Relaxed structures: In0.5Al0.5As/In0.4375Al0.5625As0.5P0.5 on InP(001)

Each layer is strained to the substrate's lattice, and an alloy is one quasirandom cell.

A superlattice of the two layers (Al25As36In23P12), relaxed in r2SCAN:
96
Lattice="8.3226 0 0 0 8.3226 0 0 0 34.307" pbc="T T T"
In 8.271 0.007 0.701
Al 4.208 0.052 0.689
Al 4.197 4.122 0.727
Al 8.285 4.16 0.671
As 2.069 4.133 1.975
As 2.191 0.033 2.071
As 6.252 4.247 2.099
As 6.122 8.245 2.213
In 2.112 2.118 3.638
In 6.217 2.121 3.647
In 2.122 6.211 3.575
Al 6.21 6.209 3.594
As 8.223 6.242 4.992
As 4.273 6.128 5.11
As 0.006 2.077 5.159
As 4.161 2.187 5.257
Al 4.192 4.2 6.641
In 8.286 4.21 6.648
In 4.196 8.278 6.639
In 8.284 8.27 6.648
As 2.189 4.279 8.055
As 6.125 4.167 8.169
As 2.08 8.214 8.168
As 6.238 8.322 8.281
In 2.118 2.116 9.564
Al 6.207 2.112 9.574
Al 2.115 6.212 9.558
Al 6.209 6.214 9.566
As 0.001 6.123 10.852
As 8.217 2.189 10.976
As 4.161 6.248 10.971
As 4.272 2.072 11.093
Al 4.188 4.199 12.367
Al 8.289 4.199 12.378
Al 4.188 8.281 12.409
In 8.293 8.277 12.368
As 2.089 4.18 13.658
As 6.226 4.287 13.766
As 2.17 8.303 13.798
As 6.15 8.198 13.889
In 2.119 2.13 15.278
In 6.207 2.117 15.257
In 2.112 6.189 15.345
Al 6.214 6.201 15.322
As 8.315 2.191 16.781
As 8.205 6.121 16.763
As 4.173 2.095 16.893
As 4.285 6.21 16.859
In 8.281 0 18.203
Al 8.24 4.144 18.243
Al 4.234 4.15 18.247
Al 4.201 8.317 18.188
As 2.085 4.172 19.492
P 6.228 4.055 19.599
As 2.191 8.304 19.571
As 6.126 0.096 19.692
In 2.141 2.1 21.098
Al 6.203 2.146 21.067
In 2.112 6.216 21.119
In 6.217 6.173 21.064
P 8.209 2.098 22.348
P 8.309 6.227 22.49
P 4.298 2.109 22.554
As 4.184 6.224 22.722
In 8.24 0.041 23.855
Al 4.247 0.098 23.919
In 8.283 4.12 23.902
Al 4.198 4.07 23.954
As 2.161 0.128 25.245
P 2.177 4.034 25.223
P 6.138 4.145 25.34
P 6.156 0.022 25.36
Al 2.074 2.147 26.647
Al 6.239 2.1 26.616
In 2.138 6.187 26.621
Al 6.19 6.23 26.579
P 8.303 2.195 27.855
As 4.173 2.086 28.006
As 8.202 6.135 27.976
As 4.293 6.238 28.138
In 8.287 0.085 29.315
Al 8.232 4.069 29.34
Al 4.199 0.044 29.413
Al 4.244 4.114 29.417
As 2.064 4.126 30.605
As 2.153 0.026 30.75
P 6.25 4.016 30.741
As 6.171 0.133 30.867
In 2.058 6.191 32.202
In 6.263 6.162 32.164
In 2.106 2.129 32.3
Al 6.229 2.16 32.269
P 8.205 2.19 33.622
P 4.29 2.114 33.708
P 8.31 6.138 33.664
As 4.173 6.226 33.74
